Relaxed point defects in Mg2P3Br (C2/c)

Each is one defect in a periodic cell, named by the atoms that it adds and removes. Nearby atoms may have rearranged, and its site needn't be the most stable one. Unless it was free, the lattice is the bulk crystal's, which may come from another functional.

P in place of one Mg atom (Br8Mg15P25, charge -2, atomic moments summing to 0.5 μB), loosely relaxed in r2SCAN:
48
Lattice="6.6131 0 7.6255 1.4042 9.0184 -7.5932 -1.4042 9.0184 7.5932" pbc="T T T"
P 1.67 9.355 -4.127
Mg 2.552 5.948 -1.968
P 0.366 7.236 -1.963
Br 4.412 7.792 -1.957
Mg 2.09 10.357 -1.823
P 1.111 8.519 -0.355
P 2.996 14.065 0.24
P 3.06 4.942 0.308
P 7.007 9.416 0.368
Mg 1.69 3.289 1.757
Mg 5.808 7.607 1.819
Mg 1.846 12.246 1.759
P 3.632 6.323 1.918
Br 3.652 10.361 1.864
P -0.313 10.796 1.91
Mg 5.527 12.21 1.891
Br -0.308 14.767 1.915
P 3.822 15.366 1.871
P 7.654 10.769 1.967
Mg 1.585 16.644 2.007
P 0.954 7.607 2.979
P 4.338 13.919 3.445
P 4.31 4.89 3.455
P 0.236 9.493 3.661
P 2.293 4.179 4.061
P 6.302 8.613 4.097
P 2.351 13.186 4.111
Mg 1.24 6.286 5.203
P 2.823 2.714 5.595
Mg 5.027 1.411 5.676
Br 6.931 3.248 5.676
Mg 5.111 10.279 5.711
P 2.976 11.771 5.682
Br 6.894 12.246 5.743
Mg 4.862 5.798 5.831
Mg 4.792 14.878 5.776
Br 3.178 7.884 5.991
Mg 0.812 10.44 5.962
P 3.456 4.081 7.168
P -0.46 8.631 7.327
P 3.611 13.151 7.28
P 5.795 9.311 8.008
Br 6.118 5.112 8.862
Br 2.14 10.333 9.385
Mg 5.031 7.376 9.546
Mg 4.063 12.092 9.567
P 4.85 8.661 11.823
P 5.511 7.247 13.39

P in place of one Br atom (Br7Mg16P25, charge +2), loosely relaxed in r2SCAN:
48
Lattice="6.6131 0 7.6255 1.4042 9.0184 -7.5932 -1.4042 9.0184 7.5932" pbc="T T T"
P 1.701 9.453 -4.07
Mg 2.504 5.877 -2.119
Br 4.26 7.857 -2.016
Br 0.548 3.281 -1.57
Mg 2.283 10.183 -1.598
Br 0.532 12.16 -1.418
P 0.879 8.376 -0.215
P 3.117 4.98 0.221
P 3.04 14.005 0.312
P 7.025 9.464 0.401
Mg 1.572 3.223 1.197
Br 3.534 10.268 1.526
Mg 1.715 12.199 1.648
P 3.777 6.349 1.786
Mg 5.938 7.654 1.835
Mg 5.347 12.057 1.935
Br -0.312 14.73 1.863
P 3.651 15.343 1.914
P 7.619 10.849 2.005
Mg 1.438 16.659 2.008
Mg 1.431 7.333 2.174
P 4.431 4.956 3.331
P 0.777 4.902 3.359
P 4.317 13.915 3.431
P 0.229 9.325 3.452
P 2.566 4.207 4.035
P 2.346 13.114 4.03
P 6.341 8.662 4.163
Br 2.822 7.792 5.561
P 3.013 11.724 5.594
Mg 5.236 1.518 5.707
P 2.966 2.802 5.667
Mg 0.871 6.02 5.742
P 6.909 7.161 5.672
Mg 0.913 10.267 5.729
Mg 5.246 10.473 5.664
Mg 4.656 14.965 5.74
Mg 4.688 6.014 5.754
P 3.594 4.227 7.227
P 3.629 13.123 7.178
P -0.465 8.66 7.274
P 5.576 9.328 7.938
Mg 3.886 8.201 9.43
Br 2.126 10.352 9.405
Mg 4.127 12.089 9.436
P 6.253 10.714 9.507
P 4.845 8.723 11.746
P 5.355 7.332 13.342

P in place of one Br atom (Br7Mg16P25, charge +4), loosely relaxed in r2SCAN:
48
Lattice="6.6131 0 7.6255 1.4042 9.0184 -7.5932 -1.4042 9.0184 7.5932" pbc="T T T"
P 1.143 10.694 -5.732
P 1.736 9.331 -4.133
Mg 2.493 5.971 -1.973
Br 4.255 7.938 -1.935
Br 0.46 12.397 -1.936
Mg 2.192 10.381 -1.839
P 0.992 8.633 -0.342
P 3.022 4.872 0.296
P 7.13 9.26 0.352
P 3.123 13.832 0.384
Mg 1.834 3.118 1.764
Mg 5.542 11.893 1.821
P 3.785 15.347 1.801
P 3.734 6.254 1.854
Mg 5.981 7.466 1.897
Mg 1.959 8.008 1.919
P -0.31 10.763 1.998
Mg 1.805 12.293 1.96
Mg 1.497 16.532 2.049
Br 3.555 10.251 2.136
Br -0.2 14.575 2.054
P 4.69 13.992 3.274
P 0.299 9.23 3.446
P 4.28 4.895 3.468
P 2.308 4.127 4.064
P 6.352 8.617 4.128
P 2.754 13.368 4.255
Mg 5.294 10.497 5.538
P 2.921 2.719 5.624
Br 6.917 3.066 5.556
Mg 4.986 1.292 5.738
Mg 1.064 5.685 5.677
P 6.931 7.237 5.733
Mg 0.838 10.38 5.692
P 3.09 11.752 5.671
Mg 4.814 5.835 5.763
P 6.368 16.46 5.788
Br 2.924 7.756 5.886
Mg 4.308 14.919 6.037
P 3.642 4.042 7.222
P -0.317 8.48 7.163
P 3.576 13.001 7.426
P 5.735 9.573 7.892
Mg 3.693 8.246 8.425
Br 2.221 10.168 9.441
Mg 4.127 12.093 9.768
P 4.903 8.391 11.354
P 5.32 6.221 11.521

P in place of one Br atom (Br7Mg16P25, charge -2), relaxed in r2SCAN:
48
Lattice="6.6131 0 7.6255 1.4042 9.0184 -7.5932 -1.4042 9.0184 7.5932" pbc="T T T"
P 1.091 10.786 -5.736
P 1.699 9.404 -4.165
Mg 2.618 5.977 -1.944
P 0.429 7.278 -1.94
Mg 2.081 10.431 -1.878
Br 4.497 7.792 -1.814
P 1.024 8.672 -0.337
P 3.098 4.952 0.342
P 7.032 9.424 0.313
P 2.953 13.866 0.368
Mg 1.309 3.743 1.735
Mg 5.737 7.75 1.829
Mg 1.223 7.334 1.885
P -0.328 10.801 1.929
Mg 1.935 12.024 1.889
P 3.607 15.295 1.928
P 3.647 6.315 1.988
Mg 5.904 12.621 1.991
Mg 1.444 16.64 1.952
Br 3.774 10.257 2.057
P 0.305 9.328 3.45
P 4.262 13.937 3.513
P 4.325 4.944 3.593
P 2.322 4.186 4.099
P 6.352 8.644 4.132
P 2.301 13.154 4.164
Mg 5.043 1.309 5.557
P 2.848 2.681 5.621
Br 6.91 3.213 5.639
Mg 5.072 10.346 5.608
Br 6.875 12.3 5.61
Mg 1.304 5.962 5.66
P -0.984 7.197 5.65
P 2.924 11.747 5.731
Mg 0.764 10.367 5.774
Mg 4.882 14.839 5.824
Br 3.132 7.761 5.968
Mg 5.159 5.707 6.428
P -0.433 8.618 7.24
P 3.454 3.981 7.256
P 3.621 13.111 7.314
P 5.662 9.426 7.954
P 6.113 5.557 8.962
Mg 4.528 7.461 9.379
Br 6.173 14.826 9.453
Br 2.247 10.233 9.591
Mg 3.984 12.099 9.67
P 4.938 8.57 11.702

P in place of one Br atom (Br7Mg16P25, charge +1, atomic moments summing to 0.5 μB), loosely relaxed in r2SCAN:
48
Lattice="6.6131 0 7.6255 1.4042 9.0184 -7.5932 -1.4042 9.0184 7.5932" pbc="T T T"
P 1.694 9.465 -4.075
Mg 2.485 5.851 -2.103
Br 4.248 7.84 -2.038
Br 0.506 3.291 -1.595
Mg 2.287 10.206 -1.618
Br 0.515 12.175 -1.433
P 0.917 8.396 -0.209
P 3.118 4.964 0.23
P 3.034 14.01 0.304
P 6.992 9.454 0.398
Mg 1.56 3.302 1.392
Br 3.535 10.288 1.551
Mg 1.711 12.213 1.66
P 3.8 6.332 1.795
Mg 5.952 7.636 1.851
Mg 5.357 12.089 1.913
Br -0.269 14.745 1.913
P 3.663 15.343 1.909
P 7.599 10.844 1.99
Mg 1.473 16.697 2.02
Mg 1.473 7.356 2.208
P 4.436 4.926 3.344
P 0.733 5.036 3.339
P 4.316 13.915 3.435
P 0.252 9.345 3.47
P 2.519 4.034 3.849
P 2.342 13.11 4.034
P 6.341 8.661 4.172
P 2.947 2.803 5.631
Br 2.821 7.774 5.566
P 3.01 11.72 5.597
Mg 5.201 1.511 5.699
Mg 0.86 5.974 5.69
Mg 4.691 5.991 5.707
P 6.912 7.176 5.693
Mg 5.241 10.462 5.673
Mg 4.66 14.972 5.74
Mg 0.878 10.297 5.762
P 3.573 4.224 7.192
P 3.63 13.122 7.178
P -0.488 8.671 7.293
P 5.613 9.336 7.95
Br 2.195 10.255 9.293
Mg 3.938 8.18 9.441
P 6.248 10.733 9.527
Mg 4.103 12.095 9.459
P 4.864 8.716 11.765
P 5.366 7.326 13.374

P in place of one Br atom (Br7Mg16P25, charge +3, atomic moments summing to 0.5 μB), loosely relaxed in r2SCAN:
48
Lattice="6.6131 0 7.6255 1.4042 9.0184 -7.5932 -1.4042 9.0184 7.5932" pbc="T T T"
P 1.101 10.822 -5.639
P 1.687 9.373 -4.104
Br 4.328 7.764 -2.054
Mg 2.502 5.87 -2.019
Mg 2.183 10.379 -1.791
Br 0.398 12.301 -1.787
P 0.966 8.554 -0.369
P 2.993 4.852 0.294
P 3.057 13.887 0.322
P 7.118 9.413 0.411
Br 3.632 10.181 1.697
Mg 1.82 12.172 1.746
Mg 1.897 3.076 1.82
Mg 5.894 7.56 1.81
P 3.685 6.242 1.855
Mg 1.96 8.036 1.915
P -0.296 10.782 1.899
P 3.644 15.269 1.906
Mg 5.476 12.035 1.957
Mg 1.423 16.545 2.061
P 0.441 9.386 3.424
P 4.267 13.812 3.42
P 4.312 4.914 3.46
P 2.375 4.095 4.105
P 6.312 8.612 4.113
P 2.306 13.084 4.119
Br 6.793 3.089 5.48
Mg 1.284 5.859 5.623
Mg 5.212 10.452 5.584
Mg 4.96 1.213 5.707
P 2.94 2.711 5.7
P 6.943 7.192 5.668
Mg 0.745 10.48 5.726
P 2.967 11.681 5.672
Mg 4.634 14.8 5.749
Mg 4.837 5.809 5.79
Br 3.019 7.801 6.015
P 3.617 4.09 7.276
P -0.31 8.683 7.281
P 3.547 13.066 7.282
P 5.71 9.455 7.916
Mg 3.732 8.151 8.785
Br 6.271 14.661 9.4
Mg 4.225 12.228 9.645
Br 2.361 10.215 9.682
P 5.177 8.316 11.317
P 5.746 6.276 11.833
P 5.084 7.594 13.464

Br in place of one Mg atom (Br9Mg15P24, charge +1), loosely relaxed in r2SCAN:
48
Lattice="6.6131 0 7.6255 1.4042 9.0184 -7.5932 -1.4042 9.0184 7.5932" pbc="T T T"
P 1.138 10.736 -5.658
P 1.848 9.327 -4.141
Mg 2.138 10.646 -1.999
Mg 2.777 5.846 -1.896
P 0.474 6.921 -1.885
Br 4.536 7.748 -1.546
P 0.765 8.762 -0.781
P 7.078 9.484 0.322
P 2.978 13.938 0.255
P 3.008 4.837 0.381
Mg 5.435 7.734 1.119
P -0.237 10.841 1.815
Mg 2.089 12.029 1.777
Mg 1.912 3.067 1.891
P 3.584 6.253 1.93
P 3.589 15.298 1.904
Mg 1.346 16.46 1.893
Mg 5.74 12.358 2.041
Br 4.012 10.271 2.083
Br 1.524 7.965 2.925
P 4.345 4.902 3.47
P 4.235 13.916 3.47
P 0.086 9.649 3.625
P 2.363 4.164 4.133
P 2.27 13.121 4.079
P 6.67 8.711 4.627
Mg 1.293 6.128 5.427
Mg 5.066 1.392 5.597
P -1.002 7.251 5.629
Br 6.735 12.245 5.554
P 2.929 2.742 5.701
Br 6.83 3.327 5.662
Mg 4.864 10.282 5.707
P 2.841 11.738 5.686
Mg 4.822 5.717 5.832
Mg 4.967 14.729 5.793
Mg 0.658 10.548 5.985
Br 3.246 7.818 6.078
P 3.558 13.093 7.248
P 3.533 4.089 7.297
P -0.428 8.618 7.251
P 5.62 9.366 8.014
Br 6.039 5.417 9.337
Mg 4.48 7.447 9.407
Br 5.933 14.899 9.352
Br 2.378 10.265 9.541
Mg 4.161 12.192 9.557
P 4.831 8.615 11.711

Br in place of one Mg atom (Br9Mg15P24, charge -1), loosely relaxed in r2SCAN:
48
Lattice="6.6131 0 7.6255 1.4042 9.0184 -7.5932 -1.4042 9.0184 7.5932" pbc="T T T"
P 1.101 10.791 -5.741
P 1.66 9.377 -4.169
P 0.397 7.245 -2.005
Mg 2.581 5.945 -1.948
Br 4.479 7.748 -1.863
Mg 2.085 10.365 -1.841
P 1.129 8.494 -0.371
P 3.055 4.872 0.316
P 7.026 9.418 0.32
P 2.983 13.976 0.258
Mg 1.837 3.169 1.821
Mg 5.722 7.694 1.769
Br 3.852 10.361 1.813
Mg 1.976 12.124 1.782
P 3.657 6.252 1.902
P -0.26 10.811 1.854
Mg 5.654 12.332 1.937
P 3.622 15.314 1.914
Mg 1.401 16.575 1.976
Br 1.549 7.959 3.078
P 4.334 4.874 3.47
P 4.254 13.901 3.468
P 0.083 9.66 3.687
P 2.323 4.173 4.089
P 6.293 8.624 4.074
P 2.291 13.126 4.126
Mg 1.31 6.141 5.445
Mg 4.976 1.335 5.619
P 2.838 2.725 5.65
P -1.023 7.236 5.649
Br 6.813 3.29 5.746
Mg 5.105 10.271 5.694
P 2.937 11.704 5.681
Br 6.864 12.252 5.675
Mg 4.936 5.768 5.825
Mg 4.872 14.806 5.788
Mg 0.713 10.543 6.028
Br 3.213 7.804 6.188
P 3.51 4.103 7.205
P -0.451 8.613 7.264
P 3.603 13.087 7.255
P 5.812 9.301 7.994
Br 6.015 5.436 9.25
Mg 4.501 7.519 9.341
Br 6.167 14.754 9.395
Br 2.29 10.279 9.512
Mg 4.135 12.147 9.562
P 4.836 8.606 11.719

Br in place of one Mg atom (Br9Mg15P24, charge -3), relaxed in r2SCAN:
48
Lattice="6.6131 0 7.6255 1.4042 9.0184 -7.5932 -1.4042 9.0184 7.5932" pbc="T T T"
P 1.696 9.65 -4.155
P 0.394 7.405 -2.114
Mg 2.542 6.05 -1.887
Br 4.499 7.814 -1.945
Mg 2.144 10.458 -1.772
Br 0.314 12.233 -1.292
P 1.121 8.569 -0.413
P 3.201 5.007 0.333
P 3.021 14.06 0.3
P 7.055 9.58 0.366
Mg 1.741 12.231 1.745
Mg 1.753 3.447 1.761
Mg 5.879 7.715 1.788
Br 3.601 10.378 1.782
P 7.647 11.027 1.903
Br -0.17 14.972 1.908
P 3.828 15.397 1.901
P 3.741 6.368 1.971
P -0.315 10.682 1.957
Mg 5.401 12.25 2.003
Mg 1.703 16.911 2.039
P 4.515 4.921 3.448
P 0.304 9.27 3.504
P 4.119 13.912 3.499
P 6.352 8.847 4.024
P 2.511 4.244 4.082
P 2.156 13.188 4.147
Mg 1.205 6.059 5.447
Br 6.929 3.245 5.501
Mg 5.078 1.393 5.61
P 2.914 2.76 5.653
Mg 0.766 10.447 5.694
P 2.954 11.796 5.679
Mg 4.987 14.86 5.702
Br 3.134 7.832 5.765
Mg 5.106 10.308 5.786
Mg 4.984 5.855 5.857
P -0.974 7.373 5.879
P 3.517 4.149 7.235
P 3.692 13.167 7.249
P -0.39 8.846 7.362
P 5.775 9.231 8.013
Br 6.453 5.497 8.119
Br 2.151 10.373 9.504
Mg 5.087 7.23 9.633
Mg 4.132 12.068 9.557
Br 5.876 5.201 11.237
P 4.926 8.627 11.836

Br in place of one Mg atom (Br9Mg15P24, charge -2, atomic moments summing to 0.6 μB), loosely relaxed in r2SCAN:
48
Lattice="6.6131 0 7.6255 1.4042 9.0184 -7.5932 -1.4042 9.0184 7.5932" pbc="T T T"
P 1.067 10.784 -5.702
P 1.669 9.364 -4.155
Mg 2.567 5.883 -1.957
P 0.41 7.217 -1.985
Br 4.409 7.723 -1.884
Mg 2.113 10.328 -1.819
P 1.136 8.469 -0.344
P 2.973 14.012 0.22
P 3.143 4.822 0.283
P 7.011 9.42 0.34
Mg 1.907 12.163 1.734
Mg 1.771 3.231 1.803
P 3.805 6.175 1.833
Mg 5.846 7.597 1.77
Br 3.761 10.367 1.783
P -0.336 10.879 1.822
Br -0.297 14.752 1.794
Mg 5.593 12.297 1.93
P 3.658 15.316 1.891
Mg 1.487 16.647 1.948
Br 1.611 7.769 3.282
P 4.378 4.817 3.457
P 4.238 13.898 3.454
P -0.1 9.917 3.739
P 2.332 4.18 4.087
P 6.313 8.576 4.073
P 2.28 13.1 4.087
Mg 1.316 6.249 5.334
P 2.846 2.724 5.638
P 2.962 11.642 5.588
Mg 5.034 1.427 5.655
Mg 5.112 10.206 5.683
Br 6.885 12.199 5.666
Mg 4.939 5.748 5.816
Mg 4.833 14.85 5.758
Mg 0.698 10.596 6.01
Br 6.815 3.405 6.086
Br 3.284 7.786 6.301
P 3.49 4.111 7.2
P -0.465 8.645 7.239
P 3.643 13.022 7.162
P 5.828 9.306 7.995
Br 6.004 5.403 9.314
Mg 4.551 7.533 9.373
Br 2.185 10.267 9.435
Mg 4.056 12.103 9.481
P 4.751 8.691 11.732
P 5.543 7.285 13.248

Br in place of one P atom (Br9Mg16P23, charge +2), relaxed in r2SCAN:
48
Lattice="6.6131 0 7.6255 1.4042 9.0184 -7.5932 -1.4042 9.0184 7.5932" pbc="T T T"
Br 1.08 11.074 -5.688
P 1.651 8.685 -3.568
Mg 2.626 5.837 -2.047
P 0.526 7.45 -2.023
Br 0.366 12.36 -1.957
Br 4.395 7.728 -1.884
Mg 2.178 10.49 -1.772
P 0.936 8.777 -0.31
P 7.09 8.781 -0.261
P 2.978 4.919 0.293
P 3.082 13.928 0.377
Mg 5.857 7.536 1.71
P 3.643 6.326 1.843
Br 3.85 10.267 1.777
Mg 1.924 12.065 1.773
Mg 1.857 3.295 1.902
Mg 1.455 7.608 1.93
P -0.322 10.827 1.894
Mg 5.497 12.306 1.912
P 3.66 15.333 1.96
Mg 1.395 16.448 2.011
P 4.259 4.936 3.422
P 0.356 9.411 3.43
P 4.333 13.933 3.503
P 6.099 8.685 4.054
P 2.363 13.122 4.059
P 2.282 4.282 4.166
Mg 5.109 1.507 5.485
Mg 5.142 10.519 5.646
P 2.929 2.82 5.669
Br 6.931 3.364 5.686
Mg 4.823 5.928 5.654
Mg 0.733 10.521 5.688
P 2.928 11.734 5.659
Mg 1.169 6.018 5.783
Br 3.035 7.831 5.8
Mg 4.754 14.791 5.857
P 3.628 4.21 7.214
P -0.17 8.693 7.295
P 3.511 13.087 7.286
P 5.566 9.479 7.945
Br 6.214 14.628 9.323
Br 6.198 5.807 9.4
Mg 4.375 7.69 9.385
Br 2.1 10.29 9.646
Mg 4.031 12.094 9.599
P 4.955 8.781 11.654
P 5.337 7.483 13.389

Br in place of one P atom (Br9Mg16P23, charge -2), relaxed in r2SCAN:
48
Lattice="6.6131 0 7.6255 1.4042 9.0184 -7.5932 -1.4042 9.0184 7.5932" pbc="T T T"
P 1.14 11.055 -5.565
Br 3.188 8.375 -3.722
Mg 1.421 10.176 -3.08
Mg 2.685 6.306 -1.975
Br 4.856 7.753 -1.027
P 0.99 8.727 -0.389
P 3.043 5.063 0.311
P 3.007 13.803 0.291
P 7.122 9.546 0.608
Mg 1.535 16.334 1.64
Mg 1.822 3.27 1.687
P 3.769 15.223 1.774
Mg 1.467 7.753 1.934
Mg 5.803 7.777 1.931
Mg 1.842 12.147 1.885
Mg 5.541 12.171 1.907
Br -0.348 5.846 1.971
P 3.648 6.359 1.995
Br 3.647 10.286 2.13
P 4.26 4.903 3.509
P 0.225 9.458 3.508
P 4.307 13.935 3.458
P 2.297 4.085 4.066
P 2.29 13.308 4.15
P 6.085 8.58 4.306
P 2.746 2.559 5.562
Mg 1.103 5.832 5.566
Br 6.799 3.263 5.701
P -1.022 7.294 5.671
Mg 4.91 10.325 5.66
P 2.832 11.851 5.706
Br 6.796 12.343 5.672
Mg 4.981 1.285 5.825
Mg 4.752 5.831 5.85
P 6.879 7.205 5.83
Mg 0.664 10.518 5.798
Mg 4.976 14.762 5.832
Br 2.875 7.7 5.927
P 3.48 3.926 7.142
P -0.436 8.698 7.263
P 3.554 13.183 7.282
P 5.657 9.473 7.969
Br 2.27 10.352 9.199
Mg 4.454 7.701 9.404
Br 6.158 14.754 9.39
P 6.245 10.869 9.56
Mg 4.044 12.18 9.594
P 4.864 8.676 11.757

Br in place of one P atom (Br9Mg16P23, charge +1, atomic moments summing to 0.5 μB), loosely relaxed in r2SCAN:
48
Lattice="6.6131 0 7.6255 1.4042 9.0184 -7.5932 -1.4042 9.0184 7.5932" pbc="T T T"
P 1.943 8.817 -3.709
Mg 2.557 6.078 -2.09
Br 0.428 12.316 -1.88
Br 4.49 7.768 -1.746
Mg 2.22 10.355 -1.725
P 0.89 8.63 -0.319
P 7.162 8.78 -0.207
P 3.003 4.975 0.25
P 3.052 13.941 0.362
Br -0.262 14.628 1.688
Mg 1.777 3.356 1.828
Mg 5.956 7.496 1.796
Br 3.661 10.288 1.82
Mg 1.785 12.189 1.813
P 3.694 6.316 1.857
Br 7.574 11.147 1.896
Mg 5.345 12.261 1.906
P 3.724 15.348 1.908
Mg 1.499 16.537 1.942
Mg 1.537 7.673 1.979
Br -0.308 5.811 2.113
P 4.26 4.907 3.447
P 0.305 9.465 3.401
P 4.318 13.957 3.496
P 2.283 4.197 4.148
P 6.39 8.613 4.085
P 2.337 13.212 4.105
Mg 5.138 1.493 5.562
Br 2.847 7.816 5.551
Mg 5.2 10.449 5.554
P 2.984 11.771 5.633
P 2.93 2.761 5.67
Mg 1.055 5.904 5.702
Mg 4.667 5.96 5.712
P 6.873 7.224 5.74
Mg 0.789 10.549 5.652
Br 6.951 3.317 5.76
Mg 4.763 14.79 5.861
P 3.581 4.18 7.212
P -0.099 8.696 7.232
P 3.532 13.098 7.293
P 5.556 9.441 7.904
Mg 4.484 7.643 9.396
Br 2.02 10.325 9.489
P 6.212 10.839 9.477
Mg 3.959 12.067 9.596
P 4.919 8.797 11.652
P 5.346 7.499 13.384

Br in place of one P atom (Br9Mg16P23, charge -1, atomic moments summing to 0.4 μB), relaxed in r2SCAN:
48
Lattice="6.6131 0 7.6255 1.4042 9.0184 -7.5932 -1.4042 9.0184 7.5932" pbc="T T T"
P 1.05 10.915 -5.459
Br 3.233 8.386 -3.687
Mg 1.689 10.241 -2.605
Mg 2.692 6.281 -1.979
Br 4.835 7.753 -0.966
P 0.973 8.737 -0.401
P 2.995 5.011 0.32
P 3.007 13.826 0.285
P 7.144 9.54 0.574
Mg 1.517 16.364 1.674
Mg 1.783 3.188 1.759
Mg 5.745 7.775 1.828
P 3.745 15.235 1.782
Mg 1.441 7.712 1.923
Mg 5.474 12.129 1.945
Mg 1.809 12.165 1.859
P 3.613 6.32 1.995
Br 3.594 10.259 2.066
P 4.244 4.877 3.507
P 0.213 9.437 3.475
P 4.291 13.94 3.463
P 2.28 4.086 4.089
P 2.276 13.302 4.137
P 6.21 8.724 4.213
P 2.743 2.556 5.582
Mg 1.142 5.889 5.579
Mg 4.972 10.422 5.643
Br 6.81 3.272 5.726
P -1.022 7.29 5.668
P 6.894 7.291 5.715
P 2.841 11.844 5.683
Br 6.827 12.385 5.704
Mg 4.993 1.29 5.783
Mg 4.8 5.785 5.836
Br 2.966 7.719 5.823
Mg 0.686 10.505 5.756
Mg 4.959 14.772 5.85
P 3.476 3.924 7.169
P -0.402 8.699 7.246
P 3.524 13.173 7.28
P 5.633 9.482 7.94
Br 2.252 10.331 9.223
Br 6.226 5.812 9.416
Mg 4.422 7.704 9.384
Br 6.133 14.791 9.417
P 6.23 10.862 9.542
Mg 4.025 12.163 9.581
P 4.857 8.661 11.744
